Relaxed structures from a DFT study of Ga on C's site at the intrinsic stacking fault on (111) in C (Fd-3m)

They can include metastable forms, forms that only their symmetry keeps from distorting, and reference structures, such as a clean host or a free molecule. Many lattices were held, and may come from another functional. Learned potentials proposed many of the starting structures, and made any amorphous part.

A periodic cell with the fault and a point defect at one site (263 C and 1 Ga atoms, charge -1), relaxed in r2SCAN:
264
Lattice="7.5537 -4.3611 0 0 8.7223 0 0 0 22.6721" pbc="T T T"
C 3.778 -2.181 1.511
C 6.296 -2.181 1.512
C 0.001 0 1.511
C 2.519 0 1.511
C 5.037 0 1.511
C 1.26 2.18 1.511
C 3.778 2.18 1.511
C 6.296 2.18 1.511
C 0.001 4.36 1.511
C 2.519 4.36 1.511
C 5.037 4.361 1.511
C 1.26 6.541 1.512
C 5.036 -2.908 2.024
C 1.26 -0.727 2.025
C 3.777 -0.727 2.024
C 6.295 -0.727 2.024
C 0.001 1.453 2.025
C 2.519 1.453 2.025
C 5.037 1.453 2.024
C 1.26 3.633 2.024
C 3.778 3.634 2.024
C 6.296 3.634 2.024
C 0.001 5.814 2.024
C 2.519 5.814 2.024
C 5.036 -2.907 3.563
C 1.26 -0.728 3.563
C 3.777 -0.727 3.561
C 6.295 -0.727 3.563
C 0.001 1.454 3.563
C 2.519 1.453 3.563
C 5.038 1.454 3.563
C 1.26 3.633 3.561
C 3.779 3.634 3.563
C 6.296 3.634 3.561
C 0.001 5.813 3.563
C 2.519 5.813 3.563
C 6.295 -3.635 4.075
C 2.519 -1.455 4.075
C 5.034 -1.453 4.075
C 1.26 0.726 4.077
C 3.779 0.727 4.075
C 6.296 0.726 4.077
C 0 2.908 4.075
C 2.52 2.908 4.075
C 5.039 2.908 4.075
C 1.26 5.085 4.075
C 3.778 5.088 4.077
C 0.001 7.267 4.075
C 6.294 -3.634 5.614
C 5.033 -1.452 5.612
C 7.553 -1.453 5.613
C 1.26 0.726 5.616
C 3.78 0.728 5.613
C 6.296 0.726 5.618
C 2.521 2.908 5.613
C 5.04 2.909 5.612
C 1.26 5.084 5.612
C 3.778 5.088 5.618
C 0.001 7.266 5.613
C 2.519 7.266 5.613
C 3.777 -2.181 6.131
C 6.288 -2.177 6.122
C 2.521 -0.002 6.126
C 5.036 0 6.131
C 1.26 2.183 6.126
C 3.785 2.184 6.122
C 6.297 2.181 6.131
C 0.001 4.36 6.131
C 2.519 4.36 6.131
C 5.038 4.362 6.131
C 7.552 4.359 6.126
C 1.26 6.533 6.122
C 3.776 -2.181 7.674
C 6.286 -2.175 7.654
C 2.523 -0.002 7.662
C 5.036 0.001 7.675
C 1.26 2.185 7.661
C 3.788 2.186 7.654
C 6.297 2.18 7.675
C 0 4.36 7.674
C 2.52 4.359 7.675
C 5.038 4.363 7.675
C 7.55 4.359 7.662
C 1.26 6.53 7.654
C 5.034 -2.905 8.185
C 7.532 -2.895 8.155
C 3.776 -0.726 8.19
C 6.292 -0.726 8.186
C 2.541 1.467 8.156
C 5.039 1.456 8.186
C 1.26 3.633 8.19
C 3.781 3.635 8.186
C 6.297 3.635 8.19
C 0.002 5.811 8.186
C 2.518 5.811 8.186
C 1.26 7.969 8.155
C 5.036 -2.905 9.731
C 7.545 -2.902 9.677
C 3.775 -0.726 9.74
C 6.293 -0.727 9.731
C 2.528 1.459 9.677
C 5.038 1.456 9.731
C 1.26 3.631 9.74
C 3.78 3.634 9.731
C 6.298 3.636 9.74
C 0.002 5.813 9.731
C 2.517 5.813 9.731
C 1.26 7.984 9.677
C 1.26 0.727 10.016
C 6.296 0.727 10.249
C 3.778 5.088 10.249
C 6.294 -3.627 10.25
C 5.032 -1.451 10.254
C 7.548 -1.456 10.251
C 3.779 0.734 10.251
C 2.526 2.905 10.251
C 5.041 2.91 10.254
C 1.26 5.083 10.254
C 0.007 7.263 10.251
C 2.513 7.263 10.251
C 5.025 -1.447 11.825
C 7.509 -1.424 11.838
Ga 1.26 0.727 11.808
C 6.296 0.727 11.821
C 3.826 0.752 11.837
C 2.565 2.937 11.838
C 5.049 2.914 11.825
C 7.552 2.853 11.837
C 1.26 5.074 11.825
C 3.778 5.088 11.821
C 6.247 5.113 11.837
C 2.522 7.214 11.838
C 3.773 -0.724 12.35
C 6.274 -0.694 12.34
C 7.538 1.418 12.34
C 5.076 1.457 12.34
C 1.26 3.629 12.35
C 6.3 3.637 12.35
C 3.801 3.667 12.34
C 2.536 5.779 12.34
C 4.997 5.818 12.34
C 7.358 -2.794 12.429
C 2.716 1.568 12.43
C 1.26 7.768 12.429
C 7.514 -2.884 13.936
C 3.774 -0.725 13.917
C 6.289 -0.717 13.914
C 7.551 1.443 13.914
C 2.56 1.477 13.937
C 5.049 1.455 13.914
C 1.26 3.629 13.917
C 3.785 3.644 13.914
C 6.3 3.637 13.917
C 2.524 5.804 13.914
C 5.025 5.817 13.914
C 1.26 7.949 13.936
C 5.033 -1.451 14.431
C 7.546 -1.444 14.448
C 1.26 0.727 14.426
C 3.791 0.73 14.448
C 6.296 0.727 14.437
C 2.528 2.917 14.448
C 5.041 2.91 14.431
C 7.551 2.895 14.448
C 1.26 5.083 14.431
C 3.778 5.088 14.437
C 6.283 5.091 14.448
C 2.523 7.256 14.448
C 5.037 -1.454 15.975
C 7.553 -1.447 15.98
C 1.26 0.727 15.966
C 3.785 0.725 15.98
C 6.296 0.727 15.978
C 2.521 2.914 15.98
C 5.037 2.907 15.975
C 7.55 2.902 15.98
C 1.26 5.087 15.974
C 3.778 5.088 15.978
C 6.289 5.086 15.98
C 2.524 7.263 15.98
C 3.78 -2.182 16.493
C 6.294 -2.18 16.49
C 2.521 -0.001 16.486
C 5.039 -0.001 16.493
C 1.26 2.182 16.486
C 3.78 2.181 16.49
C 6.294 2.179 16.493
C 0.001 4.363 16.493
C 2.52 4.363 16.493
C 5.035 4.36 16.493
C 1.26 6.54 16.49
C 0 8.721 16.486
C 3.78 -2.182 18.03
C 6.295 -2.181 18.029
C 0.001 0 18.026
C 2.519 0 18.026
C 5.038 -0.001 18.03
C 1.26 2.181 18.026
C 3.779 2.181 18.028
C 6.294 2.18 18.03
C 0.001 4.363 18.03
C 2.519 4.363 18.03
C 5.036 4.36 18.03
C 1.26 6.541 18.029
C 5.037 -2.908 18.543
C 1.26 -0.727 18.54
C 3.779 -0.727 18.542
C 6.297 -0.727 18.543
C 0.001 1.453 18.54
C 2.519 1.453 18.54
C 5.037 1.453 18.543
C 1.26 3.634 18.542
C 3.778 3.634 18.543
C 6.296 3.634 18.542
C 0.001 5.815 18.543
C 2.519 5.815 18.543
C 5.037 -2.908 20.081
C 1.26 -0.727 20.079
C 3.778 -0.727 20.08
C 6.296 -0.727 20.081
C 0.001 1.453 20.079
C 2.519 1.453 20.079
C 5.037 1.453 20.081
C 1.26 3.634 20.08
C 3.778 3.634 20.081
C 6.296 3.634 20.08
C 0.001 5.815 20.081
C 2.519 5.815 20.081
C 6.296 -3.635 20.594
C 2.519 -1.454 20.594
C 5.037 -1.454 20.594
C 1.26 0.726 20.593
C 3.778 0.727 20.593
C 6.296 0.727 20.594
C 0.001 2.907 20.593
C 2.519 2.907 20.593
C 5.037 2.907 20.594
C 1.26 5.088 20.594
C 3.778 5.088 20.594
C 0.001 7.268 20.594
C 6.296 -3.635 22.132
C 2.519 -1.454 22.132
C 5.037 -1.454 22.132
C 1.26 0.726 22.131
C 3.778 0.726 22.132
C 6.296 0.726 22.132
C 0.001 2.907 22.132
C 2.519 2.907 22.132
C 5.037 2.907 22.132
C 1.26 5.087 22.132
C 3.778 5.087 22.132
C 0.001 7.268 22.132
C 3.778 -2.181 22.645
C 6.296 -2.181 22.645
C 0.001 0 22.645
C 2.519 0 22.645
C 5.037 0 22.645
C 1.26 2.18 22.645
C 3.778 2.18 22.645
C 6.296 2.18 22.645
C 0.001 4.36 22.645
C 2.519 4.36 22.645
C 5.037 4.361 22.645
C 1.26 6.541 22.645

A periodic cell with the fault and a point defect at one site (263 C and 1 Ga atoms, charge -1), relaxed in r2SCAN:
264
Lattice="7.5537 -4.3611 0 0 8.7223 0 0 0 22.6721" pbc="T T T"
C 3.777 -2.181 1.509
C 6.296 -2.181 1.51
C 0.001 0 1.509
C 2.518 0 1.509
C 5.036 0 1.509
C 1.26 2.18 1.51
C 3.777 2.18 1.51
C 6.296 2.181 1.51
C 0.001 4.361 1.51
C 2.519 4.361 1.509
C 5.037 4.361 1.51
C 1.26 6.542 1.511
C 5.036 -2.907 2.023
C 1.26 -0.726 2.024
C 3.777 -0.726 2.021
C 6.295 -0.727 2.023
C 0.001 1.453 2.024
C 2.518 1.453 2.024
C 5.037 1.454 2.023
C 1.26 3.633 2.021
C 3.778 3.634 2.023
C 6.296 3.635 2.022
C 0.001 5.815 2.023
C 2.519 5.815 2.023
C 5.036 -2.907 3.561
C 1.26 -0.727 3.563
C 3.776 -0.726 3.558
C 6.295 -0.727 3.561
C 0.001 1.454 3.563
C 2.518 1.453 3.563
C 5.037 1.454 3.561
C 1.26 3.633 3.558
C 3.778 3.635 3.561
C 6.297 3.635 3.558
C 0.001 5.814 3.561
C 2.518 5.814 3.561
C 6.295 -3.634 4.074
C 2.519 -1.454 4.074
C 5.032 -1.451 4.07
C 1.26 0.727 4.079
C 3.778 0.727 4.074
C 6.295 0.727 4.075
C 0.001 2.907 4.074
C 2.518 2.907 4.074
C 5.04 2.91 4.071
C 1.26 5.083 4.071
C 3.777 5.088 4.075
C 0.001 7.269 4.074
C 6.294 -3.632 5.613
C 7.552 -1.453 5.613
C 5.03 -1.45 5.606
C 1.26 0.727 5.621
C 3.779 0.729 5.613
C 6.295 0.727 5.615
C 2.521 2.908 5.613
C 5.043 2.911 5.606
C 1.26 5.08 5.606
C 3.777 5.088 5.615
C 0.002 7.266 5.613
C 2.518 7.266 5.613
C 3.775 -2.18 6.127
C 6.282 -2.173 6.113
C 2.52 -0.001 6.133
C 5.034 0.002 6.127
C 1.26 2.182 6.133
C 3.791 2.188 6.113
C 6.298 2.181 6.127
C 0 4.358 6.127
C 2.519 4.358 6.127
C 5.038 4.363 6.127
C 1.26 6.526 6.113
C 0 8.722 6.133
C 6.276 -2.169 7.638
C 3.797 2.192 7.638
C 1.26 6.519 7.638
C 2.523 -0.003 7.675
C 5.035 0.004 7.67
C 7.551 -0.003 7.67
C 1.26 2.186 7.675
C 6.3 2.179 7.67
C 2.522 4.358 7.67
C 5.037 4.365 7.67
C 7.55 4.359 7.675
C 3.773 6.541 7.67
C 7.512 -2.883 8.163
C 3.777 -0.727 8.188
C 6.287 -0.721 8.181
C 2.561 1.478 8.164
C 5.046 1.458 8.181
C 1.26 3.634 8.188
C 3.786 3.64 8.181
C 6.296 3.635 8.188
C 0 5.804 8.181
C 2.52 5.804 8.181
C 5.027 5.819 8.181
C 1.26 7.947 8.164
C 7.363 -2.797 9.656
C 3.773 -0.724 9.732
C 6.273 -0.698 9.736
C 7.54 1.419 9.736
C 5.073 1.459 9.736
C 2.71 1.564 9.656
C 1.259 3.63 9.731
C 6.299 3.637 9.731
C 3.8 3.664 9.736
C 2.532 5.78 9.736
C 5 5.82 9.736
C 1.259 7.774 9.656
C 7.508 -1.425 10.239
C 6.295 0.727 10.248
C 3.825 0.752 10.239
C 2.564 2.936 10.239
C 7.552 2.853 10.239
C 3.778 5.088 10.248
C 6.247 5.113 10.239
C 2.52 7.214 10.239
C 5.024 -1.447 10.251
Ga 1.26 0.727 10.262
C 5.049 2.914 10.251
C 1.26 5.074 10.251
C 6.294 -3.628 11.826
C 5.033 -1.452 11.822
C 7.548 -1.456 11.827
C 3.779 0.734 11.827
C 6.295 0.727 11.822
C 2.525 2.905 11.827
C 5.04 2.909 11.822
C 1.26 5.084 11.822
C 3.778 5.088 11.823
C 0.006 7.264 11.827
C 2.513 7.264 11.827
C 1.259 0.727 12.045
C 5.035 -2.907 12.347
C 3.776 -0.726 12.341
C 6.294 -0.726 12.347
C 5.038 1.454 12.347
C 1.26 3.632 12.341
C 3.779 3.635 12.347
C 6.297 3.635 12.341
C 0.001 5.813 12.347
C 2.519 5.813 12.347
C 7.548 -2.904 12.402
C 2.524 1.457 12.402
C 1.26 7.988 12.402
C 5.033 -2.906 13.915
C 3.774 -0.725 13.914
C 6.292 -0.724 13.915
C 5.04 1.455 13.915
C 1.26 3.631 13.914
C 3.781 3.636 13.915
C 6.299 3.636 13.914
C 0 5.811 13.915
C 2.519 5.811 13.916
C 1.26 7.973 13.95
C 7.535 -2.896 13.95
C 2.538 1.465 13.95
C 5.034 -1.452 14.432
C 7.55 -1.449 14.445
C 3.784 0.728 14.445
C 6.295 0.727 14.433
C 2.523 2.912 14.445
C 5.039 2.909 14.432
C 7.552 2.901 14.445
C 1.26 5.085 14.432
C 3.778 5.088 14.433
C 6.289 5.09 14.445
C 2.521 7.262 14.445
C 1.26 0.727 14.457
C 2.523 -1.457 15.98
C 5.036 -1.453 15.974
C 1.26 0.727 15.983
C 3.782 0.725 15.98
C 6.295 0.727 15.975
C 0 2.913 15.98
C 2.519 2.913 15.98
C 5.037 2.908 15.974
C 7.55 2.904 15.98
C 1.26 5.087 15.974
C 3.777 5.088 15.975
C 6.29 5.086 15.98
C 3.779 -2.182 16.491
C 6.294 -2.18 16.49
C 2.521 -0.001 16.492
C 5.038 -0.001 16.491
C 1.26 2.183 16.492
C 3.779 2.181 16.49
C 6.294 2.18 16.491
C 0 4.363 16.491
C 2.519 4.363 16.491
C 5.035 4.36 16.491
C 7.552 4.36 16.492
C 1.26 6.54 16.49
C 3.779 -2.181 18.029
C 6.295 -2.18 18.028
C 2.52 -0.001 18.029
C 5.038 -0.001 18.029
C 1.26 2.182 18.029
C 3.778 2.181 18.028
C 6.294 2.18 18.029
C 0.001 4.363 18.029
C 2.518 4.363 18.029
C 5.035 4.36 18.029
C 1.26 6.541 18.028
C 0 8.721 18.029
C 5.037 -2.908 18.542
C 1.26 -0.727 18.541
C 3.779 -0.727 18.542
C 6.296 -0.727 18.542
C 0 1.454 18.541
C 2.519 1.454 18.541
C 5.036 1.453 18.542
C 1.26 3.635 18.542
C 3.777 3.634 18.542
C 6.294 3.634 18.542
C 0 5.815 18.542
C 2.519 5.815 18.542
C 5.037 -2.908 20.08
C 1.26 -0.727 20.08
C 3.778 -0.727 20.08
C 6.296 -0.727 20.08
C 0.001 1.454 20.08
C 2.519 1.454 20.08
C 5.036 1.454 20.08
C 1.26 3.635 20.08
C 3.777 3.634 20.08
C 6.295 3.634 20.08
C 0.001 5.815 20.08
C 2.519 5.815 20.08
C 6.295 -3.634 20.593
C 2.519 -1.454 20.593
C 5.037 -1.454 20.593
C 1.26 0.727 20.592
C 3.778 0.727 20.593
C 6.295 0.727 20.593
C 0.001 2.907 20.593
C 2.519 2.907 20.593
C 5.036 2.907 20.593
C 1.26 5.088 20.593
C 3.778 5.088 20.593
C 0.001 7.269 20.593
C 6.296 -3.634 22.131
C 2.519 -1.454 22.131
C 5.037 -1.454 22.131
C 1.26 0.727 22.13
C 3.777 0.727 22.131
C 6.296 0.727 22.131
C 0.001 2.907 22.131
C 2.519 2.907 22.131
C 5.036 2.907 22.131
C 1.26 5.088 22.131
C 3.778 5.088 22.131
C 0.001 7.269 22.131
C 3.778 -2.181 22.644
C 6.296 -2.181 22.644
C 0.001 0 22.644
C 2.518 0 22.644
C 5.037 0 22.644
C 1.26 2.18 22.644
C 3.777 2.18 22.644
C 6.295 2.181 22.644
C 0.001 4.361 22.644
C 2.519 4.361 22.644
C 5.036 4.361 22.644
C 1.26 6.542 22.644

A periodic cell with the fault and a point defect at one site (263 C and 1 Ga atoms, charge -1), relaxed in r2SCAN:
264
Lattice="7.5537 -4.3611 0 0 8.7223 0 0 0 22.6721" pbc="T T T"
C 3.777 -2.181 1.507
C 6.294 -2.18 1.506
C 0.001 0 1.505
C 2.518 0 1.507
C 5.036 0 1.505
C 1.259 2.181 1.507
C 3.778 2.181 1.507
C 6.296 2.181 1.506
C 0 4.362 1.506
C 2.518 4.36 1.505
C 5.037 4.362 1.506
C 1.259 6.541 1.506
C 5.036 -2.907 2.021
C 1.259 -0.728 2.019
C 3.777 -0.728 2.019
C 6.293 -0.726 2.018
C 0 1.454 2.019
C 2.518 1.454 2.021
C 5.037 1.454 2.019
C 1.259 3.635 2.019
C 3.778 3.635 2.019
C 6.297 3.636 2.018
C 0 5.815 2.021
C 2.518 5.812 2.018
C 5.036 -2.907 3.561
C 7.552 -2.906 3.557
C 3.778 -0.729 3.557
C 6.292 -0.725 3.555
C 2.518 1.454 3.56
C 5.038 1.455 3.557
C 1.258 3.636 3.557
C 3.779 3.636 3.557
C 6.298 3.636 3.555
C 0 5.815 3.561
C 2.518 5.811 3.555
C 1.259 7.993 3.557
C 6.295 -3.634 4.074
C 5.036 -1.454 4.074
C 7.547 -1.449 4.065
C 1.257 0.726 4.07
C 3.78 0.725 4.07
C 6.295 0.727 4.073
C 2.518 2.91 4.07
C 5.043 2.911 4.065
C 1.259 5.088 4.074
C 3.778 5.088 4.074
C 0.001 7.269 4.074
C 2.518 7.261 4.065
C 6.295 -3.633 5.617
C 5.036 -1.454 5.617
C 7.545 -1.448 5.597
C 1.255 0.724 5.606
C 3.782 0.724 5.606
C 6.296 0.728 5.617
C 2.518 2.913 5.606
C 5.046 2.913 5.597
C 1.259 5.088 5.617
C 3.778 5.088 5.617
C 0.001 7.268 5.617
C 2.518 7.258 5.597
C 6.294 -2.18 6.129
C 2.518 -0.027 6.1
C 5.038 -0.001 6.131
C 7.553 0.001 6.129
C 1.236 2.194 6.1
C 3.8 2.194 6.1
C 6.296 2.182 6.129
C 2.518 4.364 6.131
C 5.037 4.362 6.129
C 7.552 4.36 6.131
C 1.26 6.54 6.128
C 3.777 6.541 6.129
C 2.518 -0.01 7.623
C 1.251 2.185 7.623
C 3.785 2.185 7.623
C 3.778 -2.177 7.676
C 6.297 -2.183 7.676
C 5.04 -0.002 7.678
C 6.293 2.178 7.676
C 0.004 4.361 7.676
C 2.518 4.366 7.678
C 5.033 4.361 7.676
C 7.55 4.359 7.678
C 1.258 6.545 7.676
C 2.518 1.454 7.955
C 5.036 -2.907 8.19
C 7.552 -2.913 8.192
C 3.783 -0.725 8.192
C 6.302 -0.73 8.194
C 5.038 1.448 8.192
C 1.263 3.639 8.192
C 3.773 3.639 8.192
C 6.289 3.631 8.195
C 0 5.815 8.19
C 2.518 5.822 8.194
C 1.254 7.997 8.192
C 5.036 -2.907 9.739
C 6.307 -0.734 9.742
Ga 2.518 1.454 9.74
C 6.283 3.628 9.743
C 0 5.815 9.739
C 2.518 5.828 9.742
C 7.507 -2.929 9.756
C 3.819 -0.757 9.757
C 5.083 1.432 9.756
C 1.254 3.686 9.757
C 3.782 3.686 9.757
C 1.217 7.965 9.756
C 5.057 -1.486 10.254
C 2.518 -1.449 10.266
C 1.061 0.612 10.349
C 3.975 0.612 10.349
C 6.334 0.725 10.254
C 0.004 2.905 10.266
C 5.032 2.905 10.266
C 7.533 2.875 10.254
C 2.518 3.136 10.349
C 1.242 5.123 10.254
C 3.795 5.123 10.254
C 6.256 5.086 10.254
C 5.043 -1.463 11.829
C 2.518 -1.449 11.834
C 6.307 0.726 11.829
C 0.004 2.905 11.834
C 5.032 2.905 11.834
C 7.547 2.898 11.829
C 1.255 5.099 11.829
C 3.782 5.099 11.83
C 6.283 5.087 11.83
C 1.218 0.703 11.853
C 3.819 0.703 11.854
C 2.518 2.955 11.854
C 2.518 1.454 12.349
C 5.036 -2.907 12.356
C 7.541 -2.91 12.368
C 3.786 -0.737 12.369
C 6.299 -0.729 12.35
C 5.049 1.451 12.368
C 1.255 3.647 12.368
C 3.781 3.647 12.369
C 6.291 3.632 12.35
C 0 5.815 12.355
C 2.518 5.82 12.35
C 1.25 7.985 12.368
C 5.036 -2.908 13.919
C 7.548 -2.906 13.923
C 3.779 -0.734 13.923
C 6.295 -0.727 13.917
C 2.518 1.454 13.911
C 5.043 1.456 13.923
C 1.254 3.639 13.923
C 3.782 3.639 13.923
C 6.296 3.634 13.917
C 0 5.815 13.919
C 2.518 5.814 13.917
C 1.258 7.989 13.923
C 5.037 -1.455 14.438
C 7.551 -1.452 14.439
C 1.258 0.726 14.434
C 3.778 0.726 14.434
C 6.297 0.727 14.438
C 2.518 2.908 14.434
C 5.039 2.909 14.439
C 1.258 5.089 14.438
C 3.778 5.089 14.438
C 6.293 5.088 14.438
C -0.001 7.267 14.438
C 2.518 7.265 14.439
C 5.037 -1.454 15.974
C 1.259 0.727 15.972
C 3.777 0.727 15.972
C 6.296 0.726 15.974
C -0.001 2.908 15.974
C 2.518 2.907 15.972
C 5.037 2.908 15.974
C 1.259 5.089 15.974
C 3.777 5.089 15.974
C 6.294 5.087 15.974
C -0.001 7.268 15.974
C 2.518 7.267 15.975
C 3.777 -2.181 16.488
C 6.295 -2.181 16.488
C 0 0 16.486
C 2.518 0 16.485
C 5.036 0 16.486
C 1.259 2.18 16.485
C 3.777 2.18 16.486
C 6.295 2.18 16.488
C 0.001 4.361 16.488
C 2.518 4.361 16.486
C 5.036 4.361 16.488
C 1.259 6.542 16.488
C 3.777 -2.181 18.026
C 6.295 -2.181 18.025
C 0 0 18.025
C 2.518 0 18.024
C 5.036 0 18.025
C 1.259 2.18 18.024
C 3.777 2.18 18.024
C 6.295 2.18 18.025
C 0.001 4.361 18.025
C 2.518 4.361 18.025
C 5.036 4.361 18.025
C 1.259 6.542 18.025
C 5.036 -2.908 18.539
C 1.259 -0.727 18.538
C 3.777 -0.727 18.538
C 6.295 -0.727 18.538
C 0 1.453 18.538
C 2.518 1.454 18.537
C 5.036 1.453 18.538
C 1.259 3.634 18.538
C 3.777 3.634 18.538
C 6.295 3.634 18.538
C 0 5.814 18.539
C 2.518 5.815 18.538
C 5.036 -2.908 20.077
C 1.259 -0.727 20.076
C 3.777 -0.727 20.076
C 6.295 -0.727 20.076
C 0 1.453 20.076
C 2.518 1.454 20.076
C 5.036 1.454 20.076
C 1.259 3.634 20.076
C 3.777 3.634 20.076
C 6.295 3.634 20.076
C 0 5.815 20.077
C 2.518 5.815 20.077
C 6.295 -3.634 20.589
C 2.518 -1.454 20.589
C 5.036 -1.454 20.589
C 1.26 0.727 20.589
C 3.777 0.727 20.589
C 6.295 0.727 20.589
C 0 2.907 20.589
C 2.518 2.907 20.589
C 5.036 2.907 20.589
C 1.259 5.088 20.589
C 3.777 5.088 20.589
C 0 7.268 20.589
C 6.295 -3.634 22.127
C 2.518 -1.454 22.128
C 5.036 -1.454 22.127
C 1.259 0.727 22.127
C 3.777 0.727 22.127
C 6.295 0.727 22.127
C 0 2.907 22.128
C 2.518 2.907 22.127
C 5.036 2.907 22.128
C 1.259 5.088 22.127
C 3.777 5.088 22.127
C 0 7.269 22.127
C 3.777 -2.181 22.64
C 6.295 -2.181 22.64
C 0.001 0 22.64
C 2.518 0 22.641
C 5.036 0 22.64
C 1.259 2.18 22.641
C 3.777 2.18 22.641
C 6.295 2.181 22.64
C 0 4.361 22.64
C 2.518 4.361 22.64
C 5.036 4.361 22.641
C 1.259 6.541 22.64
